Relaxed structures from a DFT study of these cases:
- solid Mo(C11H19N2)2(NtBu)2 (C11H19N2 has SMILES CC(C)(C)c1cc(C(C)(C)C)[n-]n1); molecular crystal, 4 formula units per primitive cell
- gaseous Mo(C11H19N2)2(NtBu)2 (C11H19N2 has SMILES CC(C)(C)c1cc(C(C)(C)C)[n-]n1); 4 formula units per primitive cell

They can include metastable forms, forms that only their symmetry keeps from distorting, and reference structures, such as a clean host or a free molecule. Many lattices were held, and may come from another functional.

The crystal (MoC30H56N6), relaxed in rev-vdW-DF2 with the lattice free:
{"group": "P2_1/c", "cell": {"a": 17.926, "b": 10.833, "c": 18.712, "beta": 111.87}, "sites": [["C", "4e", 0.0006, 0.556, 0.2204], ["C", "4e", 0.008, 0.0697, 0.2011], ["C", "4e", 0.0109, 0.0532, 0.8427], ["C", "4e", 0.049, 0.6714, 0.3463], ["C", "4e", 0.0867, 0.2458, 0.5013], ["C", "4e", 0.0872, 0.0886, 0.6001], ["C", "4e", 0.1355, 0.1422, 0.5544], ["C", "4e", 0.1465, 0.6575, 0.5678], ["C", "4e", 0.1528, 0.0413, 0.5051], ["C", "4e", 0.1982, 0.7222, 0.1928], ["C", "4e", 0.2105, 0.6634, 0.65], ["C", "4e", 0.2139, 0.1925, 0.6106], ["C", "4e", 0.2587, 0.6708, 0.9129], ["C", "4e", 0.273, 0.0729, 0.974], ["C", "4e", 0.2747, 0.0436, 0.8411], ["C", "4e", 0.293, 0.1536, 0.6279], ["C", "4e", 0.2951, 0.6665, 0.6464], ["C", "4e", 0.3037, 0.2499, 0.4048], ["C", "4e", 0.312, 0.0424, 0.4125], ["C", "4e", 0.3138, 0.1124, 0.918], ["C", "4e", 0.3348, 0.5915, 0.9305], ["C", "4e", 0.342, 0.2316, 0.6879], ["C", "4e", 0.3461, 0.1507, 0.4518], ["C", "4e", 0.3811, 0.6347, 0.8801], ["C", "4e", 0.3894, 0.6071, 0.0154], ["C", "4e", 0.4037, 0.0791, 0.9541], ["C", "4e", 0.4322, 0.2342, 0.7284], ["C", "4e", 0.4556, 0.1883, 0.3022], ["C", "4e", 0.4636, 0.1017, 0.7483], ["C", "4e", 0.4693, 0.2075, 0.1741], ["H", "4e", 0.0091, 0.0421, 0.9005], ["H", "4e", 0.0148, 0.1433, 0.312], ["H", "4e", 0.0287, 0.2091, 0.4614], ["H", "4e", 0.0293, 0.0516, 0.5604], ["H", "4e", 0.0335, 0.6238, 0.6884], ["H", "4e", 0.0365, 0.7407, 0.8145], ["H", "4e", 0.0401, 0.5163, 0.8141], ["H", "4e", 0.0415, 0.6853, 0.4015], ["H", "4e", 0.0628, 0.5303, 0.2291], ["H", "4e", 0.0712, 0.0864, 0.8488], ["H", "4e", 0.0745, 0.1783, 0.0347], ["H", "4e", 0.0751, 0.1599, 0.6363], ["H", "4e", 0.0858, 0.654, 0.5693], ["H", "4e", 0.0961, 0.0029, 0.4641], ["H", "4e", 0.112, 0.6451, 0.3584], ["H", "4e", 0.1194, 0.2163, 0.9667], ["H", "4e", 0.1206, 0.0132, 0.6379], ["H", "4e", 0.1369, 0.7201, 0.1933], ["H", "4e", 0.1509, 0.7397, 0.5348], ["H", "4e", 0.1556, 0.5747, 0.5378], ["H", "4e", 0.1872, 0.0782, 0.4718], ["H", "4e", 0.1875, 0.5351, 0.0414], ["H", "4e", 0.2078, 0.0904, 0.9484], ["H", "4e", 0.2078, 0.6378, 0.1645], ["H", "4e", 0.2097, 0.063, 0.815], ["H", "4e", 0.2182, 0.6622, 0.8522], ["H", "4e", 0.2251, 0.6428, 0.949], ["H", "4e", 0.2415, 0.7217, 0.2527], ["H", "4e", 0.2754, 0.7312, 0.4248], ["H", "4e", 0.2822, 0.5267, 0.4867], ["H", "4e", 0.2831, 0.5567, 0.3504], ["H", "4e", 0.2974, 0.1242, 0.0287], ["H", "4e", 0.3002, 0.7449, 0.6109], ["H", "4e", 0.3013, 0.0718, 0.7992], ["H", "4e", 0.3069, 0.5802, 0.6213], ["H", "4e", 0.3127, 0.0799, 0.5997], ["H", "4e", 0.3414, 0.677, 0.7046], ["H", "4e", 0.3445, 0.6221, 0.8186], ["H", "4e", 0.3589, 0.5783, 0.0541], ["H", "4e", 0.3955, 0.1569, 0.5073], ["H", "4e", 0.3972, 0.7332, 0.8907], ["H", "4e", 0.4065, 0.705, 0.0273], ["H", "4e", 0.4107, 0.5213, 0.4644], ["H", "4e", 0.4297, 0.2263, 0.3424], ["H", "4e", 0.4335, 0.1256, 0.0099], ["H", "4e", 0.4339, 0.0927, 0.2892], ["H", "4e", 0.4355, 0.1049, 0.9159], ["H", "4e", 0.4369, 0.5811, 0.8933], ["H", "4e", 0.4371, 0.0571, 0.7863], ["H", "4e", 0.4451, 0.1141, 0.1565], ["H", "4e", 0.4454, 0.5534, 0.0301], ["H", "4e", 0.4488, 0.0445, 0.6961], ["H", "4e", 0.4562, 0.2361, 0.6219], ["H", "4e", 0.4648, 0.7003, 0.2969], ["H", "4e", 0.4705, 0.6016, 0.722], ["H", "4e", 0.4784, 0.6866, 0.169], ["Mo", "4e", 0.1916, 0.0883, 0.2293], ["N", "4e", 0.0901, 0.106, 0.2171], ["N", "4e", 0.2038, 0.5535, 0.6905], ["N", "4e", 0.2171, 0.2107, 0.1577], ["N", "4e", 0.2459, 0.2033, 0.3421], ["N", "4e", 0.2508, 0.0774, 0.347], ["N", "4e", 0.295, 0.1865, 0.2045]]}

A free molecule (30 C, 56 H, 1 Mo and 6 N atoms), relaxed in rev-vdW-DF2:
93
pbc="F F F"
H 3.251 3.353 -0.301
H -3.365 0.019 -3.204
H 0.649 -3.302 2.95
H 1.13 -4.972 2.53
H -0.313 -4.237 1.772
H 0.639 -4.722 -0.546
H 2.094 -5.452 0.188
H 2.256 -4.111 -0.987
H 3.622 -2.772 0.704
H 3.477 -4.12 1.874
H 2.965 -2.467 2.335
H -3.002 -2.006 2.392
H -3.05 -2.001 4.18
H -1.771 -2.907 3.32
H -1.759 1.433 3.331
H -3.035 0.537 4.207
H -3.003 0.545 2.415
H 0.063 -1.643 4.561
H -1.187 -0.756 5.481
H 0.064 0.142 4.577
H 2.308 0.227 3.261
H 3.199 1.341 4.336
H 3.996 0.661 2.889
H 0.861 3.64 2.474
H 1.346 3.063 4.096
H 0.449 1.985 2.985
H 4.564 3.041 2.099
H 3.772 3.672 3.568
H 3.269 4.263 1.967
H 3.902 0.467 -2.916
H 4.346 2.18 -2.702
H 3.698 1.617 -4.268
H 0.804 3.505 -2.742
H 1.871 3.388 -4.169
H 2.518 3.973 -2.616
H 0.17 1.007 -3.048
H 1.46 -0.209 -3.157
H 1.244 0.974 -4.478
H -3.013 -3.811 -3.858
H -4.064 -2.576 -3.116
H -2.851 -2.105 -4.339
H 0.179 -2.702 -2.185
H -0.384 -2.181 -3.795
H -0.526 -3.896 -3.313
H -1.563 -3.446 -0.413
H -2.247 -4.603 -1.59
H -3.3 -3.388 -0.81
H -1.956 2.963 0.468
H -0.802 3.234 -0.852
H -2.161 4.373 -0.612
H -4.884 2.007 -1.712
H -4.335 2.21 -0.029
H -4.555 3.642 -1.074
H -1.59 2.955 -3.311
H -3.27 2.468 -3.647
H -2.932 4.086 -2.984
N 1.054 -2.247 0.486
N -0.693 -0.734 2.13
C 2.672 2.443 -0.178
C -2.705 -0.031 -2.342
C 2.325 1.832 1.032
C 2.117 1.639 -1.204
C -2.052 -1.166 -1.861
C -2.333 1.034 -1.482
N 1.629 0.712 0.719
N 1.505 0.594 -0.635
N -1.357 -0.776 -0.759
N -1.526 0.562 -0.526
C 0.708 -4.036 2.132
C 1.647 -4.508 -0.161
C 3.003 -3.194 1.51
C -2.385 -1.995 3.303
C -2.38 0.524 3.322
C -0.58 -0.75 4.562
C 3.043 1.046 3.286
C 1.221 2.767 3.041
C 3.603 3.372 2.522
C 3.62 1.499 -3.175
C 1.823 3.254 -3.077
C 1.205 0.837 -3.385
C -3.046 -2.774 -3.487
C -0.595 -2.857 -2.951
C -2.295 -3.564 -1.226
C -1.864 3.313 -0.571
C -4.221 2.592 -1.055
C -2.628 3.028 -2.949
C 1.583 -3.493 0.993
C -1.495 -0.738 3.326
C 2.555 2.253 2.463
C 2.184 1.805 -2.704
C -2.002 -2.583 -2.379
C -2.752 2.486 -1.513
Mo 0.167 -0.735 0.611

A free molecule (30 C, 56 H, 1 Mo and 6 N atoms), relaxed in rev-vdW-DF2:
93
pbc="F F F"
H -1.9 -0.991 -4.255
H 0.62 -3.449 3.144
H 2.748 2.3 -2.753
H 3.455 3.84 -2.174
H 1.697 3.539 -2.013
H 3.539 4.311 0.365
H 2.946 3.07 1.507
H 1.79 3.961 0.482
H 5.103 2.563 -0.709
H 4.416 1.019 -1.302
H 4.509 1.342 0.451
H -0.047 2.476 3.578
H -0.775 4.108 3.668
H 0.708 3.839 2.706
H -2.285 1.539 2.792
H -3.089 2.228 1.359
H -3.011 3.177 2.873
H -0.407 4.782 0.613
H -1.893 5.101 1.552
H -1.971 4.122 0.061
H -0.938 3.221 -2.158
H -2.021 3.953 -3.374
H -0.636 2.949 -3.893
H -4.078 1.116 -1.975
H -4.022 2.886 -2.226
H -2.952 2.112 -1.02
H -2.247 1.476 -5.256
H -3.597 2.507 -4.713
H -3.669 0.746 -4.459
H 2.033 -2.293 -2.01
H 1.843 -2.199 -3.78
H 1.97 -3.793 -2.982
H -1.695 -3.544 -3.851
H -0.218 -4.52 -4.047
H -0.355 -2.946 -4.869
H -1.409 -3.688 -1.317
H 0.107 -3.152 -0.551
H 0.08 -4.652 -1.526
H 4.414 -2.629 3.37
H 2.867 -2.567 4.255
H 3.057 -3.661 2.857
H 3.221 -2.728 0.511
H 4.6 -1.708 1.013
H 3.176 -0.966 0.226
H 2.94 0.638 2.254
H 4.371 -0.135 2.994
H 2.833 -0.037 3.899
H -3.286 -1.027 1.38
H -2.861 -2.32 0.241
H -4.194 -2.568 1.409
H -2.022 -2.769 4.481
H -2.774 -1.276 3.862
H -3.708 -2.8 3.892
H -1.768 -4.497 1.13
H -1.461 -4.678 2.876
H -3.133 -4.673 2.267
N 1.937 1.405 -0.416
N -0.424 2.102 0.985
C -1.391 -0.662 -3.355
C 0.416 -2.544 2.578
C -1.497 0.599 -2.749
C -0.489 -1.412 -2.565
C 1.351 -1.593 2.169
C -0.843 -2.09 2.108
N -0.69 0.576 -1.664
N -0.077 -0.636 -1.553
N 0.655 -0.621 1.517
N -0.68 -0.923 1.474
C 2.693 3.071 -1.97
C 2.794 3.513 0.511
C 4.327 1.801 -0.532
C -0.251 3.397 3.011
C -2.463 2.469 2.231
C -1.362 4.349 0.948
C -1.425 3.058 -3.131
C -3.412 1.993 -2.012
C -2.996 1.618 -4.461
C 1.564 -2.773 -2.882
C -0.599 -3.492 -3.944
C -0.317 -3.626 -1.449
C 3.319 -2.669 3.257
C 3.501 -1.747 0.93
C 3.274 -0.187 2.9
C -3.197 -2.118 1.27
C -2.709 -2.366 3.72
C -2.135 -4.226 2.132
C 2.931 2.445 -0.583
C -1.122 3.078 1.78
C -2.328 1.81 -3.094
C 0.032 -2.822 -2.717
C 2.852 -1.549 2.317
C -2.214 -2.699 2.297
Mo 0.358 0.822 0.092
